Relaxed surfaces of MnTiN2 (P4/mmm)

Miller indices refer to the conventional cell with roughly a = 3.0 Å, c = 12.9 Å. A slab's termination, or an adsorbate's site, needn't be the most stable one. Unless it was free, the lattice is the bulk crystal's, which may come from another functional.

A (001) slab with O added as an adsorbate (Mn12N24OTi12, net moment 0.9 μB), relaxed in RPBE with the first 24 atoms held:
49
Lattice="4.2361 4.2544 0 -4.2361 4.2544 0 0 0 25.3357" pbc="T T F"
Mn 0 2.127 6.035
Mn -2.118 4.254 6.035
Mn 2.118 4.254 6.035
Mn 0 6.382 6.035
N 0 0 6.079
N -2.118 2.127 6.079
N 2.118 2.127 6.079
N 0 4.254 6.079
Ti 0 0 8.193
Ti -2.118 2.127 8.193
N 0 2.127 8.244
Ti 2.118 2.127 8.193
N -2.118 4.254 8.244
Ti 0 4.254 8.193
N 2.118 4.254 8.244
N 0 6.382 8.244
N 0 0 10.384
N -2.118 2.127 10.384
Ti 0 2.127 10.384
N 2.118 2.127 10.384
Ti -2.118 4.254 10.384
N 0 4.254 10.384
Ti 2.118 4.254 10.384
Ti 0 6.382 10.384
Ti 0 0 12.539
Ti -2.118 2.127 12.548
Ti 2.118 2.127 12.548
N -2.118 4.254 12.546
N 2.118 4.254 12.546
N 0 2.125 12.553
Ti 0 4.254 12.562
N 0 6.383 12.553
N 0 0 14.639
N -2.118 2.127 14.631
N 2.118 2.127 14.631
N 0 4.254 14.634
Mn 0 2.073 14.699
Mn -2.131 4.254 14.686
Mn 2.131 4.254 14.686
Mn 0 6.436 14.699
N 0 2.117 16.676
N -2.146 4.254 16.663
N 2.146 4.254 16.663
N 0 6.391 16.676
Mn -2.118 2.127 16.755
Mn 2.118 2.127 16.755
Mn 0 4.254 16.751
Mn 0 0 17.046
O 0 0 18.681

A (001) slab with H2O added as an adsorbate (H2Mn12N24OTi12, net moment 0.2 μB), relaxed in RPBE with the first 24 atoms held:
51
Lattice="4.2361 4.2544 0 -4.2361 4.2544 0 0 0 25.3357" pbc="T T F"
Mn 0 2.127 6.035
Mn -2.118 4.254 6.035
Mn 2.118 4.254 6.035
Mn 0 6.382 6.035
N 0 0 6.079
N -2.118 2.127 6.079
N 2.118 2.127 6.079
N 0 4.254 6.079
Ti 0 0 8.193
Ti -2.118 2.127 8.193
N 0 2.127 8.244
Ti 2.118 2.127 8.193
N -2.118 4.254 8.244
Ti 0 4.254 8.193
N 2.118 4.254 8.244
N 0 6.382 8.244
N 0 0 10.384
N -2.118 2.127 10.384
Ti 0 2.127 10.384
N 2.118 2.127 10.384
Ti -2.118 4.254 10.384
N 0 4.254 10.384
Ti 2.118 4.254 10.384
Ti 0 6.382 10.384
N 0 2.127 12.548
N 2.118 4.254 12.549
N -0.001 6.381 12.546
Ti 2.118 2.129 12.552
Ti -4.235 4.254 12.552
N -2.119 4.255 12.551
Ti -0.002 4.254 12.552
Ti 2.118 6.38 12.55
N 2.117 2.129 14.646
N 0.002 4.255 14.63
N 4.232 4.252 14.631
N 2.115 6.379 14.632
Mn -0.003 2.125 14.677
Mn 2.115 4.239 14.679
Mn -2.12 4.27 14.69
Mn 0.002 6.381 14.672
Mn -2.116 2.125 16.723
N -0.012 2.128 16.72
N -2.118 4.239 16.736
Mn -0.004 4.255 16.711
N 2.117 4.265 16.713
N 0.008 6.38 16.703
Mn -0.004 8.502 16.714
Mn 2.127 2.14 16.805
H -2.213 5.199 19.405
O -2.299 6.168 19.417
H 0.976 2.056 19.466

A (001) slab with H2O added as an adsorbate (H2Mn12N24OTi12, net moment 0.4 μB), relaxed in RPBE with the first 24 atoms held:
51
Lattice="4.2361 4.2544 0 -4.2361 4.2544 0 0 0 25.3357" pbc="T T F"
Mn 0 0 6.105
Mn -2.118 2.127 6.105
N 0 2.127 6.128
Mn 2.118 2.127 6.105
N -2.118 4.254 6.128
Mn 0 4.254 6.105
N 2.118 4.254 6.128
N 0 6.382 6.128
N 0 0 8.212
N -2.118 2.127 8.212
Mn 0 2.127 8.163
N 2.118 2.127 8.212
Mn -2.118 4.254 8.163
N 0 4.254 8.212
Mn 2.118 4.254 8.163
Mn 0 6.382 8.163
Ti 0 0 10.298
Ti -2.118 2.127 10.298
N 0 2.127 10.304
Ti 2.118 2.127 10.298
N -2.118 4.254 10.304
Ti 0 4.254 10.298
N 2.118 4.254 10.304
N 0 6.382 10.304
N 0 0.001 12.466
N -2.118 2.127 12.467
Ti 0 2.127 12.461
N 2.117 2.127 12.465
Ti -2.119 4.254 12.474
N 0 4.254 12.464
Ti 2.118 4.255 12.474
Ti -0.001 6.381 12.466
N -0.001 2.126 14.611
N -2.119 4.253 14.602
N 2.118 4.254 14.601
N 0 6.382 14.598
Ti 0 0.003 14.66
Ti -2.114 2.127 14.661
Ti 2.113 2.126 14.653
Ti -0.001 4.251 14.653
Mn 2.111 4.247 16.769
Mn -2.117 4.256 16.774
N 0 4.272 16.769
N -2.101 6.382 16.766
Mn 0 6.382 16.8
N 2.097 6.381 16.779
N -0.001 8.487 16.782
Mn 0.014 2.143 16.913
H -1.212 2 19.442
H -0.126 0.925 19.455
O -0.245 1.891 19.453
